Relaxed structures: amorphous Al0.8Ga0.2O1.09N0.27 on GaN

The learned potential PET-MAD made the insulator by melting and quenching. DFT then relaxed each cell, the stacks only partly.

A periodic stack with two interfaces, and hydrogen caps where the channel is cut (Al48Ga132H18N138O72), relaxed in r2SCAN:
408
Lattice="9.5674 5.5237 0 -9.5674 5.5237 0 0 0 47.1518" pbc="T T T"
Ga 3.215 5.565 0.005
Ga -1.587 2.829 0.081
Ga 1.602 2.842 0.097
Ga -6.336 5.461 0.119
Ga -3.153 5.583 0.083
Ga 0.045 5.573 0.112
Ga -1.55 8.349 0.097
Ga 1.624 8.292 0.21
N 0.011 1.875 0.616
N 4.813 4.55 0.573
N -4.705 4.564 0.616
N 8.058 4.7 0.57
N 6.407 7.345 0.551
N -6.378 7.357 0.573
N -3.221 7.451 0.558
N -7.973 4.633 0.683
N 1.629 4.647 0.733
N -1.578 4.653 0.707
N 0.009 7.4 0.749
N 3.274 7.414 0.668
Ga 4.789 4.583 2.537
Ga 7.989 4.635 2.55
Ga 0.001 1.834 2.576
Ga 3.201 1.85 2.569
Ga -7.988 4.617 2.613
Ga -4.77 4.581 2.584
Ga -1.592 4.609 2.634
Ga 1.603 4.612 2.639
Ga -3.207 7.389 2.555
Ga 3.213 7.367 2.598
Ga 6.369 7.36 2.554
Ga -0.002 7.367 2.659
N 0 0 3.237
N -4.784 2.762 3.237
N -1.595 2.762 3.237
N 1.595 2.762 3.237
N 4.784 2.762 3.237
N -6.378 5.524 3.237
N -3.189 5.524 3.237
N 0 5.524 3.237
N 3.189 5.524 3.237
N 6.378 5.524 3.237
N -1.595 8.286 3.237
N 1.595 8.286 3.237
Ga 0 0 5.194
Ga -4.784 2.762 5.194
Ga -1.595 2.762 5.194
Ga 1.595 2.762 5.194
Ga 4.784 2.762 5.194
Ga -6.378 5.524 5.194
Ga -3.189 5.524 5.194
Ga 0 5.524 5.194
Ga 3.189 5.524 5.194
Ga 6.378 5.524 5.194
Ga -1.595 8.286 5.194
Ga 1.595 8.286 5.194
N -3.189 1.841 5.834
N 0 1.841 5.834
N 3.189 1.841 5.834
N -7.973 4.603 5.834
N -4.784 4.603 5.834
N -1.595 4.603 5.834
N 1.595 4.603 5.834
N 4.784 4.603 5.834
N 7.973 4.603 5.834
N -3.189 7.365 5.834
N 0 7.365 5.834
N 3.189 7.365 5.834
Ga -3.189 1.841 7.792
Ga 0 1.841 7.792
Ga 3.189 1.841 7.792
Ga -7.973 4.603 7.792
Ga -4.784 4.603 7.792
Ga -1.595 4.603 7.792
Ga 1.595 4.603 7.792
Ga 4.784 4.603 7.792
Ga 7.973 4.603 7.792
Ga -3.189 7.365 7.792
Ga 0 7.365 7.792
Ga 3.189 7.365 7.792
N 0 0 8.432
N -4.784 2.762 8.432
N -1.595 2.762 8.432
N 1.595 2.762 8.432
N 4.784 2.762 8.432
N -6.378 5.524 8.432
N -3.189 5.524 8.432
N 0 5.524 8.432
N 3.189 5.524 8.432
N 6.378 5.524 8.432
N -1.595 8.286 8.432
N 1.595 8.286 8.432
Ga 0 0 10.389
Ga -4.784 2.762 10.389
Ga -1.595 2.762 10.389
Ga 1.595 2.762 10.389
Ga 4.784 2.762 10.389
Ga -6.378 5.524 10.389
Ga -3.189 5.524 10.389
Ga 0 5.524 10.389
Ga 3.189 5.524 10.389
Ga 6.378 5.524 10.389
Ga -1.595 8.286 10.389
Ga 1.595 8.286 10.389
N -3.189 1.841 11.029
N 0 1.841 11.029
N 3.189 1.841 11.029
N -7.973 4.603 11.029
N -4.784 4.603 11.029
N -1.595 4.603 11.029
N 1.595 4.603 11.029
N 4.784 4.603 11.029
N 7.973 4.603 11.029
N -3.189 7.365 11.029
N 0 7.365 11.029
N 3.189 7.365 11.029
H -3.189 1.841 12.049
H 0 1.841 12.049
H 3.189 1.841 12.049
H -7.973 4.603 12.049
H -1.595 4.603 12.049
H 4.784 4.603 12.049
H -3.189 7.365 12.049
H 0 7.365 12.049
H 3.189 7.365 12.049
H -3.189 1.841 16.009
H 0 1.841 16.009
H 3.189 1.841 16.009
H -7.973 4.603 16.009
H -1.595 4.603 16.009
H 4.784 4.603 16.009
H -3.189 7.365 16.009
H 0 7.365 16.009
H 3.189 7.365 16.009
N -3.189 1.841 17.029
N 0 1.841 17.029
N 3.189 1.841 17.029
N -7.973 4.603 17.029
N -4.784 4.603 17.029
N -1.595 4.603 17.029
N 1.595 4.603 17.029
N 4.784 4.603 17.029
N 7.973 4.603 17.029
N -3.189 7.365 17.029
N 0 7.365 17.029
N 3.189 7.365 17.029
Ga 0 0 17.669
Ga -4.784 2.762 17.669
Ga -1.595 2.762 17.669
Ga 1.595 2.762 17.669
Ga 4.784 2.762 17.669
Ga -6.378 5.524 17.669
Ga -3.189 5.524 17.669
Ga 0 5.524 17.669
Ga 3.189 5.524 17.669
Ga 6.378 5.524 17.669
Ga -1.595 8.286 17.669
Ga 1.595 8.286 17.669
N 0 0 19.626
N -4.784 2.762 19.626
N -1.595 2.762 19.626
N 1.595 2.762 19.626
N 4.784 2.762 19.626
N -6.378 5.524 19.626
N -3.189 5.524 19.626
N 0 5.524 19.626
N 3.189 5.524 19.626
N 6.378 5.524 19.626
N -1.595 8.286 19.626
N 1.595 8.286 19.626
Ga -3.189 1.841 20.266
Ga 0 1.841 20.266
Ga 3.189 1.841 20.266
Ga -7.973 4.603 20.266
Ga -4.784 4.603 20.266
Ga -1.595 4.603 20.266
Ga 1.595 4.603 20.266
Ga 4.784 4.603 20.266
Ga 7.973 4.603 20.266
Ga -3.189 7.365 20.266
Ga 0 7.365 20.266
Ga 3.189 7.365 20.266
N -3.189 1.841 22.223
N 0 1.841 22.223
N 3.189 1.841 22.223
N -7.973 4.603 22.223
N -4.784 4.603 22.223
N -1.595 4.603 22.223
N 1.595 4.603 22.223
N 4.784 4.603 22.223
N 7.973 4.603 22.223
N -3.189 7.365 22.223
N 0 7.365 22.223
N 3.189 7.365 22.223
Ga 0 0 22.863
Ga -4.784 2.762 22.863
Ga -1.595 2.762 22.863
Ga 1.595 2.762 22.863
Ga 4.784 2.762 22.863
Ga -6.378 5.524 22.863
Ga -3.189 5.524 22.863
Ga 0 5.524 22.863
Ga 3.189 5.524 22.863
Ga 6.378 5.524 22.863
Ga -1.595 8.286 22.863
Ga 1.595 8.286 22.863
N 0 0 24.82
N -4.784 2.762 24.82
N -1.595 2.762 24.82
N 1.595 2.762 24.82
N 4.784 2.762 24.82
N -6.378 5.524 24.82
N -3.189 5.524 24.82
N 0 5.524 24.82
N 3.189 5.524 24.82
N 6.378 5.524 24.82
N -1.595 8.286 24.82
N 1.595 8.286 24.82
Ga -4.783 4.597 25.424
Ga 3.191 7.365 25.445
Ga -0.003 1.839 25.477
Ga 3.19 1.855 25.497
Ga -1.585 4.596 25.466
Ga 1.58 4.593 25.478
Ga 4.775 4.591 25.481
Ga 7.972 4.606 25.498
Ga -3.214 7.378 25.494
Ga 0.01 7.352 25.473
Ga 6.379 7.36 25.466
Ga 1.585 10.126 25.46
N -4.787 4.582 27.35
N -0.03 1.804 27.41
N -1.599 4.574 27.402
N 1.54 4.55 27.425
N 4.713 4.559 27.436
N 0.034 7.318 27.414
N 3.199 7.349 27.377
N 6.347 7.317 27.4
N 1.57 10.118 27.41
N 3.157 1.84 27.477
N 7.949 4.588 27.488
N -3.291 7.393 27.469
Ga -3.188 5.524 27.944
Ga -6.372 5.499 27.953
Ga 3.121 5.508 27.994
Ga -1.6 8.235 28.049
Ga 1.614 8.262 28.035
Ga 4.783 8.27 27.991
Ga -1.628 2.701 28.102
Ga 1.522 2.718 28.12
Ga -0.036 5.485 28.109
Ga 6.302 5.479 28.076
Ga -0.01 11.04 28.095
Ga 4.672 2.792 28.256
O -1.454 7.72 29.716
O -3.205 5.136 29.752
O -6.153 5.348 29.814
O 2.693 5.748 29.774
O 2.011 8.508 29.829
O -4.765 2.849 29.909
O 5.871 5.517 29.871
N -1.746 2.584 29.966
O 1.411 2.586 29.96
O -0.122 5.056 30.005
O -9.268 5.59 29.983
O 4.232 3.124 30.22
Al -4.686 4.573 30.492
Ga -7.772 4.708 30.584
Al -1.764 4.478 30.665
Al 6.343 7.036 30.846
Ga 3.249 7.268 30.797
Al 1.385 5.3 30.926
Ga -0.356 1.694 30.956
Al 2.696 2.582 31.166
Al 5.185 4.401 31.247
Al -1.766 7.735 31.363
O 7.622 6.104 31.772
O 1.597 6.797 31.839
O -2.932 9.026 31.799
O -1.886 6.025 31.872
N 4.716 6.61 31.887
O -2.722 3.649 31.999
O 2.202 4.157 32.017
O -7.152 6.586 32.106
O -4.753 5.125 32.159
O -0.559 8.75 32.226
O 2.069 9.53 32.285
Al 7.933 4.598 32.714
N -0.025 2.412 32.758
Al 0.981 8.153 32.794
O 4.475 3.765 33.017
Al -3.083 5.277 32.977
Al -6.247 5.011 33.112
Ga -1.782 2.74 33.361
Ga 0.986 1.027 33.601
Al 3.014 4.574 33.578
Ga 4.645 7.331 33.644
O -3.567 6.769 33.931
O 9.004 5.498 34.021
Al -3.887 8.56 34.115
O -5.623 3.51 34.157
O 6.488 7.144 34.217
O 6.883 4.298 34.261
O -2.38 4.286 34.365
O 3.281 6.145 34.429
O 0.858 7.717 34.411
N -6.938 5.808 34.658
O 2.438 3.591 34.928
Al 7.474 5.802 34.978
Al 1.967 6.94 35.412
Ga 3.213 1.879 35.495
Al -3.68 6.439 35.702
Al -6.194 4.285 35.796
N -4.559 8.056 35.93
Ga -2.837 4.134 36.165
O 1.022 5.534 36.206
O -2.057 6.285 36.278
O 2.64 8.239 36.432
Al 1.674 3.846 36.539
N -4.529 4.913 36.508
O 7.453 6.314 36.58
O 1.833 2.06 36.738
Al -0.632 5.563 36.875
N -1.26 3.796 37.185
Al -1.471 1.933 37.633
O -7.047 4.994 37.692
Al -4.269 8.184 37.801
Al 1.7 0.981 38.149
Al 2.063 8.649 38.092
O 1.955 4.026 38.257
O 0.336 8.765 38.294
O -0.048 1.281 38.383
O -5.445 7.028 38.477
O -0.469 6.032 38.628
O 4.598 3.976 38.734
Al -5.211 5.091 38.678
O -2.711 7.975 38.698
O 2.142 6.797 38.95
Al -0.903 7.806 38.944
O 3.647 8.837 39.036
O -2.353 2.491 39.078
Al -1.783 4.243 39.076
O -3.428 4.903 39.294
Al 1.269 5.256 39.314
Al 3.136 3.007 39.459
Al 3.528 7.354 39.929
N 1.896 1.68 39.973
Al 0.047 2.018 40.017
N -0.182 3.957 40.241
O 5.067 6.482 40.192
Al 5.006 4.73 40.269
O 2.859 4.658 40.518
Al -3.043 8.12 40.516
Al -2.955 1.878 40.624
O -5.566 5.371 40.6
O 6.709 4.428 40.722
O -1.121 8.259 40.726
O -1.272 1.034 40.846
O 4.729 2.993 41.123
Al -3.866 5.029 41.134
Al -7.133 5.907 41.19
O -2.762 6.481 41.197
Al -1.099 10.253 41.202
O 2.673 7.153 41.511
N 0.883 10.316 41.506
N -3.57 3.205 41.699
Ga -0.136 3.992 42.12
Al 2.796 5.481 42.069
Ga 1.482 8.596 42.148
Al -1.417 7.045 42.279
O 4.403 5.152 42.924
O -7.303 6.502 42.916
O -0.097 2.295 43.012
Ga 4.841 3.239 43.033
O 1.517 4.677 42.968
O 8.361 5.027 43.042
O -1.306 5.182 43.003
N 0.18 7.585 43.004
Al 0.431 0.367 43.074
Al -4.594 3.528 43.136
O -4.325 5.305 43.108
O 3.105 9.112 43.102
N -2.932 8.033 43.338
Al -3.862 6.585 44.188
Ga -2.128 9.516 44.211
Al 4.692 6.082 44.544
Al -6.899 6.612 44.6
Al -0.001 2.281 44.75
Al 1.65 4.841 44.74
Al -1.428 4.899 44.727
Al 0.204 7.499 44.763
N -5.286 7.689 44.836
Al 3.07 8.964 44.81
N 4.722 8.039 44.933
N 0.65 0.592 45.068
O 6.242 5.261 45.17
N 3.189 5.502 45.323
O 1.447 3.144 45.357
O -1.384 3.196 45.358
O -6.306 5.116 45.432
O -2.877 5.677 45.378
N 0.099 5.718 45.377
O 1.622 8.291 45.497
O -1.111 8.539 45.459
Ga 4.692 2.752 46.815
Ga -4.704 2.728 46.931
Ga -9.426 5.587 46.897
Ga 6.406 5.475 47.082

A periodic stack with two interfaces, and hydrogen caps where the channel is cut (Al48Ga132H18N138O72), relaxed in r2SCAN:
408
Lattice="9.5674 5.5237 0 -9.5674 5.5237 0 0 0 47.7668" pbc="T T T"
Ga -6.302 5.54 0.046
Ga -3.13 5.503 0.028
Ga -1.531 8.262 0.038
Ga 1.613 8.265 0.05
Ga -0.009 11.029 0.252
N 0.01 1.854 0.538
N -3.175 1.841 0.613
N -7.933 4.625 0.616
N -4.741 4.56 0.648
N -1.552 4.576 0.635
N 4.817 4.62 0.571
N -6.327 7.387 0.585
N 1.613 4.607 0.679
N 7.963 4.618 0.702
N -3.15 7.349 0.677
N 0.053 7.366 0.722
N 3.195 7.357 0.681
Ga -3.186 1.843 2.563
Ga -0.001 1.869 2.559
Ga 3.196 1.855 2.555
Ga -7.958 4.597 2.616
Ga -4.77 4.591 2.587
Ga -1.586 4.6 2.571
Ga 1.596 4.609 2.582
Ga 4.785 4.606 2.55
Ga 7.955 4.599 2.631
Ga -3.188 7.361 2.594
Ga 0.006 7.359 2.619
Ga 3.192 7.358 2.597
N 0 0 3.237
N -4.784 2.762 3.237
N -1.595 2.762 3.237
N 1.595 2.762 3.237
N 4.784 2.762 3.237
N -6.378 5.524 3.237
N -3.189 5.524 3.237
N 0 5.524 3.237
N 3.189 5.524 3.237
N 6.378 5.524 3.237
N -1.595 8.286 3.237
N 1.595 8.286 3.237
Ga 0 0 5.194
Ga -4.784 2.762 5.194
Ga -1.595 2.762 5.194
Ga 1.595 2.762 5.194
Ga 4.784 2.762 5.194
Ga -6.378 5.524 5.194
Ga -3.189 5.524 5.194
Ga 0 5.524 5.194
Ga 3.189 5.524 5.194
Ga 6.378 5.524 5.194
Ga -1.595 8.286 5.194
Ga 1.595 8.286 5.194
N -3.189 1.841 5.835
N 0 1.841 5.835
N 3.189 1.841 5.835
N -7.973 4.603 5.835
N -4.784 4.603 5.835
N -1.595 4.603 5.835
N 1.595 4.603 5.835
N 4.784 4.603 5.835
N 7.973 4.603 5.835
N -3.189 7.365 5.835
N 0 7.365 5.835
N 3.189 7.365 5.835
Ga -3.189 1.841 7.792
Ga 0 1.841 7.792
Ga 3.189 1.841 7.792
Ga -7.973 4.603 7.792
Ga -4.784 4.603 7.792
Ga -1.595 4.603 7.792
Ga 1.595 4.603 7.792
Ga 4.784 4.603 7.792
Ga 7.973 4.603 7.792
Ga -3.189 7.365 7.792
Ga 0 7.365 7.792
Ga 3.189 7.365 7.792
N 0 0 8.432
N -4.784 2.762 8.432
N -1.595 2.762 8.432
N 1.595 2.762 8.432
N 4.784 2.762 8.432
N -6.378 5.524 8.432
N -3.189 5.524 8.432
N 0 5.524 8.432
N 3.189 5.524 8.432
N 6.378 5.524 8.432
N -1.595 8.286 8.432
N 1.595 8.286 8.432
Ga 0 0 10.389
Ga -4.784 2.762 10.389
Ga -1.595 2.762 10.389
Ga 1.595 2.762 10.389
Ga 4.784 2.762 10.389
Ga -6.378 5.524 10.389
Ga -3.189 5.524 10.389
Ga 0 5.524 10.389
Ga 3.189 5.524 10.389
Ga 6.378 5.524 10.389
Ga -1.595 8.286 10.389
Ga 1.595 8.286 10.389
N -3.189 1.841 11.029
N 0 1.841 11.029
N 3.189 1.841 11.029
N -7.973 4.603 11.029
N -4.784 4.603 11.029
N -1.595 4.603 11.029
N 1.595 4.603 11.029
N 4.784 4.603 11.029
N 7.973 4.603 11.029
N -3.189 7.365 11.029
N 0 7.365 11.029
N 3.189 7.365 11.029
H -3.189 1.841 12.049
H 0 1.841 12.049
H 3.189 1.841 12.049
H -7.973 4.603 12.049
H -1.595 4.603 12.049
H 4.784 4.603 12.049
H -3.189 7.365 12.049
H 0 7.365 12.049
H 3.189 7.365 12.049
H -3.189 1.841 16.009
H 0 1.841 16.009
H 3.189 1.841 16.009
H -7.973 4.603 16.009
H -1.595 4.603 16.009
H 4.784 4.603 16.009
H -3.189 7.365 16.009
H 0 7.365 16.009
H 3.189 7.365 16.009
N -3.189 1.841 17.029
N 0 1.841 17.029
N 3.189 1.841 17.029
N -7.973 4.603 17.029
N -4.784 4.603 17.029
N -1.595 4.603 17.029
N 1.595 4.603 17.029
N 4.784 4.603 17.029
N 7.973 4.603 17.029
N -3.189 7.365 17.029
N 0 7.365 17.029
N 3.189 7.365 17.029
Ga 0 0 17.669
Ga -4.784 2.762 17.669
Ga -1.595 2.762 17.669
Ga 1.595 2.762 17.669
Ga 4.784 2.762 17.669
Ga -6.378 5.524 17.669
Ga -3.189 5.524 17.669
Ga 0 5.524 17.669
Ga 3.189 5.524 17.669
Ga 6.378 5.524 17.669
Ga -1.595 8.286 17.669
Ga 1.595 8.286 17.669
N 0 0 19.626
N -4.784 2.762 19.626
N -1.595 2.762 19.626
N 1.595 2.762 19.626
N 4.784 2.762 19.626
N -6.378 5.524 19.626
N -3.189 5.524 19.626
N 0 5.524 19.626
N 3.189 5.524 19.626
N 6.378 5.524 19.626
N -1.595 8.286 19.626
N 1.595 8.286 19.626
Ga -3.189 1.841 20.266
Ga 0 1.841 20.266
Ga 3.189 1.841 20.266
Ga -7.973 4.603 20.266
Ga -4.784 4.603 20.266
Ga -1.595 4.603 20.266
Ga 1.595 4.603 20.266
Ga 4.784 4.603 20.266
Ga 7.973 4.603 20.266
Ga -3.189 7.365 20.266
Ga 0 7.365 20.266
Ga 3.189 7.365 20.266
N -3.189 1.841 22.223
N 0 1.841 22.223
N 3.189 1.841 22.223
N -7.973 4.603 22.223
N -4.784 4.603 22.223
N -1.595 4.603 22.223
N 1.595 4.603 22.223
N 4.784 4.603 22.223
N 7.973 4.603 22.223
N -3.189 7.365 22.223
N 0 7.365 22.223
N 3.189 7.365 22.223
Ga 0 0 22.863
Ga -4.784 2.762 22.863
Ga -1.595 2.762 22.863
Ga 1.595 2.762 22.863
Ga 4.784 2.762 22.863
Ga -6.378 5.524 22.863
Ga -3.189 5.524 22.863
Ga 0 5.524 22.863
Ga 3.189 5.524 22.863
Ga 6.378 5.524 22.863
Ga -1.595 8.286 22.863
Ga 1.595 8.286 22.863
N 0 0 24.82
N -4.784 2.762 24.82
N -1.595 2.762 24.82
N 1.595 2.762 24.82
N 4.784 2.762 24.82
N -6.378 5.524 24.82
N -3.189 5.524 24.82
N 0 5.524 24.82
N 3.189 5.524 24.82
N 6.378 5.524 24.82
N -1.595 8.286 24.82
N 1.595 8.286 24.82
Ga -3.187 1.843 25.443
Ga 3.189 1.843 25.434
Ga -7.975 4.609 25.443
Ga 1.59 4.613 25.446
Ga 4.773 4.601 25.441
Ga -0.008 1.841 25.471
Ga -4.792 4.598 25.475
Ga -1.597 4.604 25.46
Ga -3.182 7.369 25.5
Ga -0.008 7.38 25.477
Ga 3.193 7.366 25.451
Ga -1.597 10.112 25.478
N -3.175 1.833 27.383
N 3.163 1.858 27.369
N -8 4.637 27.385
N -4.842 4.58 27.444
N -1.61 4.616 27.406
N 1.551 4.639 27.388
N 4.737 4.6 27.385
N 7.939 4.583 27.441
N -0.014 7.426 27.438
N 3.194 7.376 27.386
N -0.027 1.843 27.457
N -3.198 7.373 27.469
Ga 6.329 5.509 27.94
Ga 1.572 2.793 27.983
Ga 4.754 2.754 28.017
Ga 3.155 5.547 28.046
Ga 9.529 5.512 28.031
Ga -6.413 5.56 28.012
Ga -0.046 5.585 27.99
Ga 1.614 8.32 27.986
Ga -1.617 2.79 28.067
Ga -3.233 5.516 28.077
Ga 4.812 8.251 28.065
Ga -1.612 8.278 28.282
O 1.663 3.046 29.831
O -3.316 5.292 29.834
O -6.837 5.916 29.849
O 2.102 8.617 29.796
O -1.894 2.784 29.909
O 4.378 2.906 29.853
O 6.239 5.312 29.863
O 0.058 5.69 29.872
O 4.938 7.7 29.866
O -0.039 10.71 29.902
N 3.098 5.595 29.973
N -1.523 8.341 30.179
Al -7.964 4.686 30.516
Al 1.483 4.74 30.457
Al 3.288 7.412 30.55
Al 2.955 2.024 30.621
Al 4.601 4.558 30.566
Al 7.93 4.59 30.655
Al 6.532 7.171 30.806
Al -2.493 4.261 30.907
Al -0.851 6.866 31.05
O 7.51 5.923 31.801
O -3.234 3.035 31.958
O -1.757 5.523 31.96
O 1.15 4.513 32.104
O 4.585 4.302 32.241
O -7.937 4.721 32.238
O 3.21 7.74 32.174
N 2.949 2.1 32.437
O 0.314 7.202 32.368
Al 4.659 2.805 33.212
Ga 0.874 8.817 33.197
Al 2.268 3.808 33.386
O 0.161 1.134 33.542
Al 0.479 5.603 33.462
Al 8.104 5.859 33.537
Ga -7.598 6.286 33.457
O -0.808 9.579 33.54
Al -2.504 6.032 33.581
N -3.276 7.652 33.608
Al -3.365 2.886 33.708
Al 3.248 7.264 33.829
O 2.224 5.837 33.921
O 5.004 7.179 34.087
O -1.978 1.986 34.214
O -3.238 4.559 34.301
O -0.951 6.17 34.449
O 2.233 8.623 34.476
Al -2.188 8.839 34.502
O 3.604 3.356 34.582
N 0.801 4.018 34.592
O 6.699 4.975 34.58
Ga -0.255 2.533 34.812
Al 5.369 5.898 35.325
N -7.165 6.114 35.296
Al -6.692 4.355 35.727
Ga 1.979 5.081 35.898
O 3.673 6.029 35.949
Al 3.226 2.207 35.971
O -1.461 8.317 36.081
Al -3.412 4.43 36.161
Al -1.009 6.556 36.2
N -5.082 3.698 36.299
O -0.278 1.583 36.379
O 0.782 6.484 36.575
O -4.881 7.34 36.712
O -2.184 3.24 36.762
O 5.988 6.516 36.848
O 2.266 3.501 36.95
O 1.483 9.574 36.86
Al -8.863 5.707 36.967
N -2.417 5.746 37.115
Ga 4.331 7.545 37.182
Al -1.891 1.44 37.291
O 8.573 5.233 37.618
Al 1.421 7.902 37.569
Al -1.475 9.075 37.762
Al -3.669 7.057 37.878
O 1.683 1.148 38.105
Al -1.758 4.162 38.235
Al 1.437 2.954 38.415
N 2.955 7.465 38.436
O -0.052 8.14 38.532
N -2.874 8.493 38.691
O -0.017 3.939 38.856
O -2.062 2.095 38.951
O -4.71 6.155 39.164
Ga -6.524 6.45 39.411
O 2.485 2.719 39.843
O -2.187 4.929 39.781
Al 3.203 7.435 40.199
Ga 0.091 7.801 40.319
Ga 7.311 6.533 40.357
Al -3.636 5.724 40.513
Al -2.813 8.848 40.452
Al -0.534 4.551 40.583
O -7.134 5.406 40.724
O -0.567 0.549 41.06
N 6.609 5.052 41.243
N 4.669 7.185 41.179
N 1.698 7.611 41.242
O 1.164 4.624 41.282
O -0.595 6.258 41.342
O -1.113 8.789 41.252
N -3.257 7.293 41.44
Al 2.321 3.332 41.527
Al -8.479 5.943 41.648
O -4.085 4.45 41.661
O -1.295 3.403 41.765
Ga 4.917 5.462 42.036
N 3.928 3.827 42.18
O 1.263 2.061 42.341
Al 1.057 6.101 42.312
Al 8.234 4.887 42.397
Al -4.829 2.936 42.502
Al -2.608 4.277 42.632
Al -1.677 7.335 42.581
Ga -4.647 7.87 42.568
Al 1.507 8.677 42.787
O 0.611 10.188 42.797
Al -0.363 2.463 43.045
O -2.258 9.026 43.434
O -1.443 1.051 43.535
O -2.015 5.681 43.532
O 0.172 7.516 43.474
O -3.37 3.034 43.599
N 3.172 8.459 43.571
O 2.093 5.683 43.692
O -4.986 6.523 43.663
O 5.106 6.227 43.842
O -0.127 3.854 44.097
Al 3.517 6.589 44.587
Al 6.683 7.077 44.621
Al 1.389 4.624 45.088
Al -1.482 4.736 45.112
Ga -6.311 3.726 45.246
Ga -2.675 9.271 45.224
Al -4.511 6.424 45.279
Al 0.094 7.504 45.317
O -1.99 2.934 45.81
O 6.675 5.573 45.85
O 1.725 3.095 45.891
O -3.091 5.506 45.926
O 2.93 5.569 45.933
N -0.019 5.705 45.878
O 4.457 7.959 45.92
O -4.258 8.137 45.885
O 1.625 8.365 45.936
O -5.945 5.412 45.961
N -1.222 8.511 46.021
Ga -1.624 2.772 47.627
Ga 1.647 2.816 47.641
Ga 3.174 5.528 47.735
Ga 6.419 5.554 47.713
Ga 4.781 8.229 47.737
Ga -4.698 8.304 47.717
Ga 0.04 5.544 47.759
